Relaxed surfaces of CsHf5Sc13Se36In12 (P2/m)

Miller indices refer to the conventional cell with roughly a = 6.7 Å, b = 11.6 Å, c = 24.1 Å, beta = 95.3°. A slab's termination, or an adsorbate's site, needn't be the most stable one. Unless it was free, the lattice is the bulk crystal's, which may come from another functional.

A (001) slab (2 Cs, 10 Hf, 24 In, 26 Sc and 72 Se atoms), relaxed in r2SCAN+rVV10:
134
Lattice="11.5467 0 0 0 13.3372 0 0 0 40.439" pbc="T T F"
Cs 0 11.053 8.331
Se 1.911 3.234 10.972
Se 9.636 3.234 10.972
Se 5.773 3.264 10.985
Se 0 6.609 10.976
Se 3.874 6.577 10.989
Se 7.673 6.577 10.989
Se 1.919 9.897 11.003
Se 5.773 9.931 10.996
Se 9.628 9.897 11.003
Se 3.861 13.231 10.991
Se 7.686 13.231 10.991
Se 0 13.273 11.007
Sc 3.856 2.141 12.428
Sc 7.691 2.141 12.428
Hf 0 2.179 12.363
Sc 1.941 5.464 12.419
Hf 5.773 5.461 12.378
Sc 9.605 5.464 12.419
Hf 0 8.769 12.399
Hf 5.773 12.14 12.385
Sc 3.878 8.79 12.452
Sc 7.669 8.79 12.452
Sc 1.945 12.141 12.472
Sc 9.602 12.141 12.472
Se 0 4.325 14.041
Se 5.773 0.986 14.054
Se 1.885 1.051 14.052
Se 9.661 1.051 14.052
Se 3.873 4.372 14.052
Se 7.674 4.372 14.052
Se 5.773 7.646 14.07
Se 1.89 7.706 14.055
Se 9.656 7.706 14.055
Se 0 10.984 14.058
Se 3.879 11.037 14.063
Se 7.668 11.037 14.063
In 1.953 3.266 16.236
In 9.594 3.266 16.236
In 0 6.562 16.23
In 3.841 6.567 16.203
In 7.706 6.567 16.203
In 0 13.233 16.209
In 3.842 13.255 16.178
In 7.705 13.255 16.178
In 1.957 9.929 16.264
In 9.59 9.929 16.264
In 5.773 3.223 16.519
In 5.773 9.892 16.535
Se 1.889 1.031 18.681
Se 5.773 1.019 18.672
Se 9.658 1.031 18.681
Se 0 4.318 18.688
Se 3.844 4.358 18.679
Se 7.703 4.358 18.679
Se 1.889 7.696 18.684
Se 5.773 7.684 18.674
Se 9.658 7.696 18.684
Se 0 10.983 18.683
Se 3.844 11.026 18.678
Se 7.702 11.026 18.678
Hf 0 2.129 20.22
Sc 3.856 2.129 20.22
Sc 7.691 2.129 20.22
Sc 1.929 5.46 20.223
Sc 5.773 5.46 20.222
Sc 9.618 5.46 20.223
Hf 0 8.797 20.22
Sc 3.857 8.797 20.22
Sc 7.69 8.797 20.22
Sc 1.929 12.135 20.216
Sc 5.773 12.135 20.217
Sc 9.618 12.135 20.216
Se 1.889 3.227 21.758
Se 5.773 3.239 21.767
Se 9.658 3.227 21.758
Se 0 6.612 21.756
Se 3.844 6.569 21.761
Se 7.702 6.569 21.761
Se 1.889 9.899 21.755
Se 5.773 9.911 21.765
Se 9.658 9.899 21.755
Se 3.844 13.237 21.76
Se 7.703 13.237 21.76
Se 0 13.277 21.751
In 5.773 1.035 23.92
In 5.773 7.702 23.904
In 1.953 0.992 24.203
In 9.594 0.992 24.203
In 0 4.362 24.23
In 1.957 7.666 24.175
In 9.59 7.666 24.175
In 0 11.033 24.209
In 3.841 11.028 24.236
In 7.706 11.028 24.236
In 3.842 4.34 24.261
In 7.705 4.34 24.261
Se 1.885 3.207 26.387
Se 9.661 3.207 26.387
Se 5.773 3.272 26.385
Se 0 6.611 26.381
Se 3.879 6.558 26.376
Se 7.668 6.558 26.376
Se 1.89 9.889 26.384
Se 5.773 9.949 26.369
Se 9.656 9.889 26.384
Se 3.873 13.223 26.387
Se 7.674 13.223 26.387
Se 0 13.27 26.398
Sc 3.856 2.117 28.011
Sc 7.691 2.117 28.011
Sc 1.945 5.454 27.967
Sc 9.602 5.454 27.967
Hf 0 8.826 28.04
Sc 3.878 8.805 27.987
Sc 7.669 8.805 27.987
Sc 1.941 12.131 28.02
Sc 9.605 12.131 28.02
Hf 0 2.079 28.076
Hf 5.773 5.454 28.054
Hf 5.773 12.134 28.061
Se 0 4.322 29.432
Se 3.861 4.364 29.448
Se 7.686 4.364 29.448
Se 1.919 7.698 29.436
Se 5.773 7.664 29.443
Se 9.628 7.698 29.436
Se 1.911 1.024 29.467
Se 5.773 0.994 29.454
Se 9.636 1.024 29.467
Se 0 10.986 29.463
Se 3.874 11.018 29.45
Se 7.673 11.018 29.45
Cs 0 6.542 32.108

A (12-2) slab (3 Cs, 15 Hf, 36 In, 39 Sc and 108 Se atoms), relaxed in r2SCAN+rVV10 with the first 95 atoms held:
201
Lattice="17.6411 0 0 -8.4739 25.1527 0 0 0 30.7707" pbc="T T F"
Se 14.667 2.951 12.473
In -0.843 5.552 12.456
Se 7.139 7.814 12.575
In -3.87 22.678 12.639
Se 5.785 20.112 12.666
Se -1.748 24.952 12.692
Sc -2.504 9.572 12.773
Sc 8.815 1.484 12.935
Se 3.704 16.973 12.859
Se 5.472 11.154 13.033
Sc -5.94 18.562 13.142
Se 10.945 3.158 13.166
In 13.022 5.718 13.214
Se 3.325 8.014 13.216
Se 2.068 20.324 13.35
Se 2.938 0.007 13.39
In 10.003 22.57 13.418
Sc 11.348 9.77 13.481
Se -0.09 17.165 13.54
Sc 5.033 1.695 13.628
Se 1.674 11.376 13.709
Sc 7.929 18.789 13.825
Se 7.152 3.391 13.915
In 9.243 5.932 13.861
Se -0.393 8.221 13.9
Se -1.763 20.52 14.008
Se 16.801 0.222 14.078
Hf 7.544 10.028 14.149
In 6.268 22.845 14.105
Se -3.841 17.372 14.231
Sc 1.258 1.91 14.331
Cs 5.842 14.486 14.331
Se -2.117 11.6 14.431
Hf 4.139 18.944 14.512
Se 3.356 3.598 14.584
In 5.416 6.127 14.557
Se 13.005 0.428 14.746
Se 13.446 8.452 14.653
Sc 3.754 10.183 14.836
Se -5.565 20.751 14.761
In 2.441 23.04 14.801
Sc 15.124 2.124 15.033
Se 10.01 17.596 14.952
Se 11.773 11.807 15.122
In 1.681 6.402 15.244
Sc 0.335 19.202 15.181
Se -0.422 3.812 15.271
Se 9.615 8.648 15.312
Se 8.358 20.958 15.445
In -1.338 23.254 15.447
Se 9.212 0.661 15.496
Sc -0.018 10.41 15.52
Se 6.211 17.818 15.629
Sc 11.342 2.335 15.727
Se 7.979 11.999 15.803
Sc -3.454 19.4 15.888
Se 13.431 4.02 15.969
In -2.088 6.294 16.022
Se 5.898 8.86 15.995
Se 4.545 21.158 16.086
Se 5.49 0.868 16.189
Hf 13.859 10.695 16.214
In -5.115 23.42 16.206
Se 2.476 18.029 16.296
Hf 7.558 2.546 16.418
Se 4.165 12.216 16.54
Se 9.625 4.224 16.648
In 11.757 6.825 16.631
Hf 10.424 19.55 16.623
Se 2.097 9.087 16.75
Se 0.744 21.385 16.841
In 8.729 23.951 16.814
Se 1.684 1.072 16.867
Sc 10.096 10.845 16.948
Se -1.338 18.246 17.034
Sc 3.774 2.757 17.11
Se 0.43 12.427 17.208
Se 5.904 4.431 17.341
Sc 6.66 19.835 17.317
In 7.98 6.991 17.389
Se -1.716 9.287 17.391
Se -2.974 21.597 17.525
Se 15.538 1.28 17.565
In 4.961 23.843 17.593
Sc 6.306 11.043 17.656
Se -5.131 18.438 17.715
Sc -0.009 2.969 17.804
Se -3.368 12.649 17.884
In 4.201 7.205 18.036
Sc 2.887 20.062 18
Se 2.111 4.664 18.091
Se 12.207 9.494 18.075
Se -6.805 21.793 18.183
Se 11.759 1.495 18.253
In 1.226 24.118 18.28
Se 14.244 8.927 8.138
Se 10.835 18.402 8.445
Se 10.544 9.648 8.833
In -2.281 21.779 8.848
Se -0.44 24.022 8.979
Se 7.082 18.871 9.127
Se 6.696 9.327 9.382
In -6.34 21.179 9.477
Se 12.101 1.797 9.615
Sc -1.431 8.366 9.653
Sc 9.92 0.429 9.795
Se 3.242 18.861 9.783
Se -4.234 23.969 9.898
Cs 10.876 13.097 9.985
Sc -4.874 17.586 10.004
Hf 12.581 8.863 10.069
Se 2.958 10.157 10.208
Sc 6.272 0.402 10.254
In 10.7 4.173 10.309
In 7.387 21.678 10.287
Se 8.305 2.342 10.389
Hf 9.122 18.004 10.401
Se 0.715 7.074 10.457
Se -2.682 16.472 10.568
Se -0.491 19.515 10.606
Se -8.101 24.273 10.577
Sc 8.819 9.028 10.705
In 3.567 21.419 10.823
Se -0.838 10.495 10.922
Sc 2.469 0.601 10.952
Se 4.585 2.365 10.96
In 6.386 4.632 11.13
Sc 5.407 18.093 11.053
Se 14.57 7.309 11.314
Sc 5.08 9.225 11.32
Se -4.324 19.757 11.283
Se 5.834 24.467 11.4
In 2.695 5.067 11.531
Sc 16.417 0.9 11.649
Se 13.039 10.822 11.634
Se 11.056 16.486 11.552
Se 0.851 2.66 11.681
Se 10.939 7.591 11.816
Sc 1.59 18.305 11.762
Hf 1.357 9.359 11.936
Se 9.547 20.02 11.883
In -0.098 21.976 11.981
Hf 12.726 1.195 12.146
Se 7.517 16.736 12.059
Se 2.033 24.72 12.113
Hf -2.134 18.255 12.316
Se 9.209 11.026 12.392
Hf 2.496 11.385 18.428
Se 8.757 18.58 18.404
Cs 0.926 15.724 18.452
Sc 13.79 3.284 18.559
Se 10.479 12.906 18.603
Hf -0.943 20.25 18.679
Se -1.636 4.899 18.778
In 0.438 7.662 18.778
Se 7.979 1.743 18.946
Se 8.428 9.634 18.887
Sc -1.322 11.318 18.892
Se 7.014 21.987 18.981
Sc 10.007 3.543 19.079
Se 6.935 13.173 19.13
Se 4.949 18.758 19.137
Sc -4.775 20.376 19.306
Se 12.083 5.104 19.442
Se 4.631 9.956 19.543
Se 3.416 22.252 19.524
Sc 12.503 11.57 19.662
Se 4.23 1.956 19.769
Sc 6.308 3.675 19.764
In 14.3 8.121 19.765
Se 1.164 19.074 19.832
Sc 9.082 20.557 20.056
Se 0.775 10.179 20.173
Se 2.957 13.215 20.165
In 15.978 0.159 20.298
Se 0.552 2.021 20.327
Se 8.387 5.175 20.326
Hf 8.908 11.697 20.317
Se -0.258 22.565 20.311
Hf 2.617 3.86 20.414
In 10.452 7.27 20.554
Se -2.593 19.724 20.615
In -2.946 22.587 20.591
Sc 5.256 12.201 20.728
Hf 5.428 20.67 20.735
In -6.231 23.36 20.779
In 12.434 0.404 20.927
Se 4.568 5.444 20.924
Sc -1.05 3.879 21.024
Se -2.882 10.767 20.985
Se 14.395 2.525 21.167
Sc 1.81 21.153 21.177
In 6.759 8.662 21.309
Se -6.306 20.613 21.435
Se 10.918 10.923 21.633
In 2.744 7.51 21.841
Se 0.954 5.244 21.961
Se 7.482 20.047 22
Se 7.14 11.33 22.29
In -0.57 10.789 22.623
Se 3.742 20.635 22.692

A (123) slab (3 Cs, 15 Hf, 36 In, 39 Sc and 108 Se atoms), relaxed in r2SCAN+rVV10 with the first 90 atoms held:
201
Lattice="17.6411 0 0 -0.9066 28.0845 0 0 0 30.0273" pbc="T T F"
Sc 14.187 7.165 12.439
Se 9.573 14.401 12.53
Se 12.076 8.906 12.689
In 13.771 11.773 12.702
Sc 1.6 16.079 12.724
Se 8.748 23.206 12.828
Se 12.51 5.164 12.946
Se 11.235 17.778 12.884
In 7.025 20.605 12.9
Hf 10.424 6.72 13.042
Sc 6.633 25.006 12.988
In 10.003 11.122 13.142
Se 4.534 26.611 13.144
Se 5.78 13.999 13.205
Se 8.358 8.536 13.3
Sc 15.467 15.7 13.353
Se 4.935 22.864 13.406
Se 7.513 17.401 13.502
Se 8.759 4.789 13.562
In 3.29 20.279 13.564
Sc 6.66 6.394 13.718
Hf 2.869 24.68 13.665
In 6.268 10.795 13.806
Se 2.058 13.622 13.822
Se 0.783 26.236 13.76
Se 4.545 8.194 13.878
Sc 11.692 15.321 13.982
In -0.478 19.627 14.004
Se 1.217 22.494 14.017
Se 4.968 4.402 14.211
Se 3.72 17 14.176
Sc 2.887 6.038 14.344
Sc 16.747 24.236 14.268
In 2.441 10.409 14.417
Se 15.893 13.255 14.427
Se 14.631 25.858 14.359
Se 0.744 7.785 14.552
Sc 7.91 14.947 14.603
Se 15.056 22.089 14.693
Se 1.17 4.048 14.829
Se -0.076 16.641 14.777
In 13.366 19.531 14.807
Hf 16.739 5.631 14.918
Sc 12.958 23.842 14.888
In 16.303 10.071 15.008
Se 12.106 12.875 15.049
Se 10.817 25.456 15.013
Cs 13.399 0.532 15.223
Se 14.667 7.418 15.167
Hf 4.126 14.574 15.223
Se 11.225 21.731 15.279
Se 15.076 3.693 15.432
Se 13.787 16.274 15.397
In 9.589 19.078 15.437
Hf 9.153 23.518 15.527
Sc 12.935 5.307 15.557
In 12.526 9.618 15.639
Se 7.081 25.101 15.617
Se 8.327 12.507 15.668
Se 10.836 7.06 15.753
Sc 0.341 14.201 15.842
Se 7.507 21.364 15.894
Se 9.999 15.894 16.018
In 5.811 18.74 16.028
Se 11.262 3.29 16.087
Sc 5.364 23.111 16.102
Sc 9.146 4.913 16.178
Se 3.283 24.747 16.234
Se 4.531 12.149 16.269
Se 7.034 6.655 16.428
In 8.729 9.521 16.441
Sc 14.2 13.827 16.463
Se 6.193 15.526 16.623
In 1.984 18.354 16.639
Se 3.706 20.955 16.567
Se 7.468 2.912 16.685
Sc 1.592 22.754 16.728
Hf 5.382 4.468 16.781
In 4.961 8.87 16.881
Se 0.738 11.747 16.944
Se -0.508 24.36 16.884
Se 3.316 6.285 17.04
Sc 10.425 13.448 17.092
Se -0.107 20.612 17.145
Se 2.471 15.15 17.241
Se 3.717 2.537 17.301
In 15.89 18.027 17.303
Hf 15.468 22.429 17.404
Sc 1.618 4.143 17.457
Se 13.382 23.985 17.5
Se 0.867 17.581 8.288
Se 3.679 8.176 8.554
Se 17.148 10.964 8.701
In 1.23 14.807 8.665
Se 14.598 16.956 8.84
Sc 1.394 9.168 8.996
In 15.022 14.152 9.231
Se 17.335 7.319 9.27
Se 10.794 16.551 9.487
Se 13.445 10.873 9.594
Hf 15.409 9.187 9.657
Se 13.751 7.194 9.778
In 11.241 13.459 9.841
Sc 2.755 18.031 9.999
Se 7.157 16.124 10.071
Sc 11.693 8.913 10.158
Se 9.607 10.552 10.188
Sc 16.702 17.49 10.264
Se 10.02 6.831 10.455
In 7.406 13.26 10.589
Se 3.296 15.6 10.648
Sc 7.966 8.525 10.782
Se 15.916 27.399 10.758
Sc 12.959 17.051 10.876
Se 2.358 24.487 10.891
Se 6.281 6.451 10.998
Hf 4.227 8.001 11.034
Se 5.81 10.173 10.951
In 0.929 22.156 10.985
Se 4.855 19.066 11.073
Se 17.148 15.111 11.234
In 3.803 12.423 11.273
Sc 0.198 25.775 11.331
In -0.072 11.865 11.443
Se 1.982 9.647 11.48
Hf 9.218 16.671 11.498
Cs 0.805 2.58 11.628
Se 16.157 23.845 11.568
Se 2.53 5.965 11.678
Se 12.146 27.27 11.681
Se 1.077 18.531 11.823
In 14.444 21.497 11.761
Se 8.24 26.609 11.848
Sc 0.385 7.423 11.863
Se 13.359 14.669 11.875
Hf 14.182 25.853 11.874
Sc 5.432 16.654 12.018
Se 15.894 9.318 12.132
Se 12.541 23.69 12.084
Se 16.265 5.498 12.347
Se 15.02 18.127 12.281
In 10.785 21.304 12.294
Sc 10.368 25.457 12.425
In 1.291 8.259 17.504
Se 17.101 5.995 17.606
Se 14.727 11.393 17.589
Sc 6.614 12.946 17.746
Se 13.763 20.251 17.688
Sc 15.493 3.688 18.027
Se 11.007 10.993 18.001
Se 16.341 14.886 17.981
Sc 11.704 22.066 17.993
In 14.997 7.884 18.127
In 12.101 17.58 18.069
Se 9.618 23.685 18.105
Sc 2.788 12.8 18.331
Se 13.341 5.439 18.384
Se 9.973 19.839 18.353
Hf 11.698 3.271 18.571
Se 12.537 14.433 18.604
Sc 7.842 21.767 18.562
Se 0.003 2.6 18.653
In 11.417 7.606 18.686
Se 13.746 1.863 18.763
Se 7.182 10.559 18.805
Se 5.7 23.221 18.779
Cs 7.395 26.588 18.78
Se 9.741 5.268 18.883
Hf 16.754 12.567 18.945
In 4.559 16.317 18.972
Se 6.259 19.561 18.994
Sc 8.037 3.36 19.118
In 8.236 17.435 19.135
Se 8.771 13.939 19.219
Hf 4.006 21.208 19.394
Se 1.957 22.759 19.449
Se 5.898 4.683 19.541
In 7.381 7.017 19.48
Se 2.391 19.021 19.546
Sc 13.009 12.057 19.559
Se 9.962 1.729 19.683
Sc 0.288 20.695 19.662
Sc 9.343 11.503 19.843
Se 4.917 13.466 19.756
Se 15.842 22.357 19.988
Sc 14.149 20.311 20.247
In 0.782 16.697 20.308
Se 16.278 18.677 20.308
Se 1.197 12.777 20.359
In 14.678 15.485 20.575
Se 12.138 22.036 20.654
Hf 10.444 20.076 20.824
Se 12.415 18.38 20.941
Se 15.131 12.609 20.979
In 10.888 14.788 21.225
In 6.782 15.069 21.154
Se 8.538 21.939 21.176
Se 11.231 11.947 21.545
Sc 6.82 20.102 21.465
Se 8.718 18.32 21.847
Se 4.529 21.065 21.891

A (120) slab (3 Cs, 15 Hf, 36 In, 39 Sc and 108 Se atoms), relaxed in r2SCAN+rVV10 with the first 110 atoms held:
201
Lattice="17.6411 0 0 1.6095 24.0994 0 0 0 32.1381" pbc="T T F"
Sc 11.348 7.289 12.529
In 15.044 19.57 12.548
Se 5.472 8.743 12.588
Se 3.294 22.057 12.692
Hf 9.167 23.595 12.782
Se 13.431 1.033 12.872
In 1.681 3.52 13.016
Se 11.253 14.347 12.975
Sc 5.377 15.801 13.034
Se 13.446 5.647 13.172
Hf 7.544 7.3 13.246
Se 17.118 17.399 13.178
Se 1.674 8.717 13.3
In 11.309 19.59 13.288
Se 17.147 22.009 13.419
Sc 5.383 23.553 13.504
Se 9.625 0.99 13.578
In 15.553 3.148 13.709
Se 7.518 14.314 13.675
Sc 1.588 15.741 13.767
Se 9.615 5.603 13.858
Sc 3.754 7.207 13.944
Se 13.4 17.356 13.891
In 7.482 19.533 14.008
Se 15.524 8.676 14.055
Se 13.369 21.973 14.138
Sc 1.6 23.511 14.228
Se 5.904 0.944 14.3
Se 3.704 14.262 14.441
In 11.757 3.436 14.464
Hf 15.466 15.628 14.508
Se 5.898 5.564 14.573
Se 9.586 17.322 14.562
Sc 17.623 7.183 14.664
In 3.703 19.509 14.688
Se 11.773 8.631 14.774
Se 9.573 21.935 14.837
Cs 5.842 11.419 14.961
Sc 15.467 23.468 14.961
Se 2.111 0.902 15.084
Se 17.551 14.206 15.147
In 7.98 3.328 15.233
Sc 11.701 15.654 15.258
Se 5.785 17.273 15.349
Se 2.097 5.516 15.36
Hf 13.859 7.21 15.414
Se 7.979 8.575 15.48
In 17.568 19.402 15.457
Se 5.78 21.894 15.621
Sc 11.692 23.426 15.694
Se 15.956 0.865 15.783
In 4.201 3.305 15.913
Se 13.8 14.161 15.867
Se 15.925 5.482 16.03
Sc 7.929 15.63 15.977
Se 2.068 17.235 16.063
Sc 10.096 7.097 16.154
Se 4.165 8.524 16.247
In 13.771 19.69 16.213
Se 2.058 21.848 16.343
Sc 7.91 23.384 16.417
Se 12.177 0.828 16.502
In 0.374 3.247 16.634
Se 10.01 14.121 16.621
Se 12.207 5.439 16.744
Hf 4.139 15.537 16.675
Se 15.878 17.19 16.749
Sc 6.306 7.037 16.887
Se 18.071 8.491 16.946
In 10.003 19.318 16.905
Se 15.893 21.804 17.05
Hf 4.126 23.342 17.139
Se 8.389 0.781 17.229
Se 6.211 14.095 17.333
In 14.28 3.267 17.374
Sc 17.976 15.548 17.392
Se 8.405 5.395 17.53
Se 12.076 17.146 17.535
Hf 2.502 7.048 17.603
In 6.268 19.338 17.645
Se 14.273 8.464 17.657
Se 12.106 21.757 17.777
Se 4.584 0.737 17.936
Sc 17.982 23.3 17.861
Se 2.476 14.061 18.032
In 10.512 2.896 18.066
Sc 14.187 15.488 18.124
Se 4.574 5.35 18.216
Se 8.358 17.104 18.249
Sc 16.354 6.955 18.301
Se 10.482 8.424 18.412
In 2.441 19.28 18.365
Se 8.327 21.72 18.496
Sc 14.2 23.258 18.585
Se 0.862 0.691 18.658
In 6.715 3.183 18.822
Se 16.303 14.01 18.799
Se 0.856 5.312 18.93
Hf 10.424 15.375 18.865
Se 4.545 17.069 18.919
Sc 12.582 6.931 19.021
In 16.303 19.257 19.046
Se 6.731 8.379 19.132
Se 4.531 21.683 19.195
Cs 0.8 11.166 19.318
Sc 10.425 23.216 19.318
Se 14.71 0.65 19.442
Se 12.51 13.954 19.505
In 2.938 3.076 19.591
Sc 6.66 15.402 19.615
In 2.777 19.362 8.071
Se 4.458 17.095 8.456
In 16.281 20.642 8.695
Se 4.642 22.74 8.892
Se 2.905 8.174 9.358
Se 18.477 17.649 9.437
In 12.723 19.63 9.456
Sc 6.462 15.958 9.742
Se 18.39 22.313 9.724
Se 8.699 14.798 9.918
In 9.174 19.91 10.091
Se 16.795 8.515 10.193
Se 14.602 17.603 10.193
Sc 6.504 23.948 10.213
Hf 2.841 16.187 10.34
Se 14.585 22.281 10.426
Sc 4.85 7.19 10.617
In 4.883 20.428 10.578
Se 7.077 1.136 10.708
Sc 2.853 23.642 10.681
Se 6.973 5.681 10.947
Se 12.957 8.353 10.86
Se 4.775 14.412 10.858
Sc 16.758 16.188 10.954
Se 10.874 17.666 11.036
Hf 1.19 7.456 11.141
In 9.007 3.668 11.21
Se 10.825 22.065 11.326
Se 1.141 14.516 11.362
Sc 16.715 23.545 11.429
Se 3.209 1.202 11.524
Sc 12.946 16.098 11.734
Se 7.051 17.548 11.696
In 18.793 19.969 11.679
Se 3.243 5.602 11.807
Sc 15.103 7.371 11.801
Se 9.201 8.587 11.854
Se 7.042 22.061 11.923
Se 17.179 1.05 12.071
Se 15.055 14.494 12.128
Hf 9.156 15.792 12.224
Sc 12.966 23.492 12.157
In 5.434 3.547 12.258
Se 17.257 5.646 12.387
Se 3.276 17.525 12.43
Cs 13.287 11.351 12.949
Se 14.702 5.173 19.682
Hf 8.824 6.934 19.846
Se 18.393 17.067 19.753
In 12.586 19.1 19.839
Sc 6.652 23.314 19.926
Se 2.937 8.222 19.962
Se 18.432 21.65 20.103
Se 10.981 0.658 20.217
Se 8.791 14.133 20.303
Sc 2.908 15.329 20.303
Se 14.766 17.098 20.261
In 16.84 2.868 20.425
Se 10.946 5.143 20.386
Sc 5.056 6.647 20.364
Se 14.832 21.523 20.617
Sc 2.861 23.266 20.684
Se 7.097 0.682 20.794
Se 16.835 8.185 20.76
Se 7.105 5.08 21.032
Hf 16.798 15.258 20.957
In 9.06 19.169 21.029
Sc 1.263 6.517 21.139
Se 13.215 8.286 21.241
Se 11.028 17.046 21.157
Se 5.044 14.565 21.383
Se 10.964 21.567 21.448
Hf 16.786 23.229 21.396
In 13.039 2.36 21.476
Sc 13.139 15.52 21.452
Se 3.38 0.372 21.691
Hf 15.114 6.522 21.761
Se 1.166 14.039 21.795
Se 3.364 5.089 21.903
Sc 13.102 22.861 21.904
In 9.038 3.306 22.048
Se 9.289 7.867 22.194
Se 17.189 0.451 22.343
Sc 11.526 6.738 22.347
In 5.521 2.077 22.663
Se 17.156 5.042 22.669
Se 15.097 14.544 22.735
Se 15.054 24.068 23.202
In 1.937 2.956 23.308
Se 13.523 5.554 23.623
In 15.208 3.266 24.049

A (10-2) slab (2 Cs, 10 Hf, 24 In, 26 Sc and 72 Se atoms), relaxed in r2SCAN+rVV10 with the first 61 atoms held:
134
Lattice="11.5467 0 0 0 26.5418 0 0 0 28.7946" pbc="T T F"
In 5.773 6.631 12.326
In 1.959 6.894 12.255
In 9.588 6.894 12.255
Se 0 9.329 12.287
Se 3.88 9.349 12.326
Se 7.667 9.349 12.326
Hf 5.773 11.343 12.604
Sc 1.95 11.268 12.65
Sc 9.597 11.268 12.65
Se 0 19.111 12.723
Se 3.863 19.112 12.777
Se 7.683 19.112 12.777
Hf 0 2.816 12.899
Sc 3.858 2.816 12.899
Sc 7.689 2.816 12.899
Se 3.863 13.062 13.022
Se 7.683 13.062 13.022
Se 0 13.063 13.076
Sc 1.95 20.906 13.149
Sc 9.597 20.906 13.149
Hf 5.773 20.831 13.195
Se 0 22.845 13.512
Se 3.88 22.825 13.473
Se 7.667 22.825 13.473
In 1.959 25.28 13.544
In 9.588 25.28 13.544
In 5.773 25.543 13.473
Se 0 5.131 14.235
Se 3.845 5.154 14.269
Se 7.702 5.154 14.269
Se 1.889 1.886 14.545
Se 9.658 1.886 14.545
Se 5.773 1.885 14.56
In 0 8.303 15.241
In 3.846 8.347 15.226
In 7.701 8.347 15.226
Se 5.773 10.732 15.298
Se 1.892 10.758 15.361
Se 9.655 10.758 15.361
Hf 0 12.727 15.659
Sc 3.874 12.687 15.655
Sc 7.672 12.687 15.655
Se 1.915 20.535 15.796
Se 5.773 20.505 15.777
Se 9.631 20.535 15.796
Sc 1.93 4.224 15.922
Sc 5.773 4.224 15.922
Sc 9.617 4.224 15.922
Cs 0 17.495 15.922
Se 1.915 14.455 16.048
Se 9.631 14.455 16.048
Se 5.773 14.485 16.067
Hf 0 22.263 16.185
Sc 3.874 22.303 16.189
Sc 7.672 22.303 16.189
Se 1.892 24.232 16.483
Se 9.655 24.232 16.483
Se 5.773 24.258 16.545
In 0 0.146 16.602
In 3.846 0.101 16.618
In 7.701 0.101 16.618
Se 0 1.929 8.244
Se 3.839 2.102 8.249
Se 7.708 2.102 8.249
In 0 4.753 8.846
In 3.844 4.944 8.927
In 7.702 4.944 8.927
Se 5.773 7.848 9.315
Se 1.88 7.874 9.326
Se 9.667 7.874 9.326
Se 5.773 18.005 9.251
Se 1.871 17.941 9.356
Se 9.676 17.941 9.356
Hf 0 9.637 9.818
Sc 3.871 9.608 9.773
Sc 7.676 9.608 9.773
Sc 1.943 1.559 9.924
Sc 5.773 1.587 9.9
Sc 9.604 1.559 9.924
Se 1.896 11.498 9.923
Se 9.651 11.498 9.923
Cs 0 14.8 9.851
Se 5.773 11.516 10.002
Hf 0 19.385 10.215
Sc 3.886 19.363 10.182
Sc 7.661 19.363 10.182
Se 1.891 21.402 10.39
Se 9.656 21.402 10.39
Se 5.773 21.418 10.493
In 0 23.586 10.536
In 3.837 23.581 10.548
In 7.709 23.581 10.548
Se 1.889 3.846 11.233
Se 9.658 3.846 11.233
Se 5.773 3.85 11.22
Se 3.861 0.491 11.546
Se 7.685 0.491 11.546
Se 0 0.526 11.608
Se 5.773 6.556 17.242
Se 1.855 6.545 17.284
Se 9.692 6.545 17.284
Se 3.841 3.203 17.604
Se 7.706 3.203 17.604
Se 0 3.159 17.655
In 1.964 10.013 18.325
In 5.773 9.986 18.313
In 9.583 10.013 18.325
Se 0 12.162 18.358
Se 3.889 12.171 18.401
Se 7.658 12.171 18.401
Hf 5.773 14.232 18.59
Sc 1.919 14.218 18.651
Sc 9.628 14.218 18.651
Se 0 22.082 18.798
Hf 0 5.39 18.877
Sc 3.858 5.499 18.861
Sc 7.688 5.499 18.861
Se 3.873 22.109 18.892
Se 7.674 22.109 18.892
Hf 5.773 23.924 19.015
Sc 1.923 23.961 19.034
Sc 9.623 23.961 19.034
Se 0 15.712 19.321
Se 3.891 15.618 19.475
Se 7.656 15.618 19.475
Se 3.89 25.727 19.505
Se 7.657 25.727 19.505
Se 0 25.775 19.47
In 2.005 2.025 19.895
In 9.542 2.025 19.895
In 5.773 2.272 19.893
Se 1.891 5.018 20.563
Se 9.656 5.018 20.563
Se 5.773 5.064 20.567
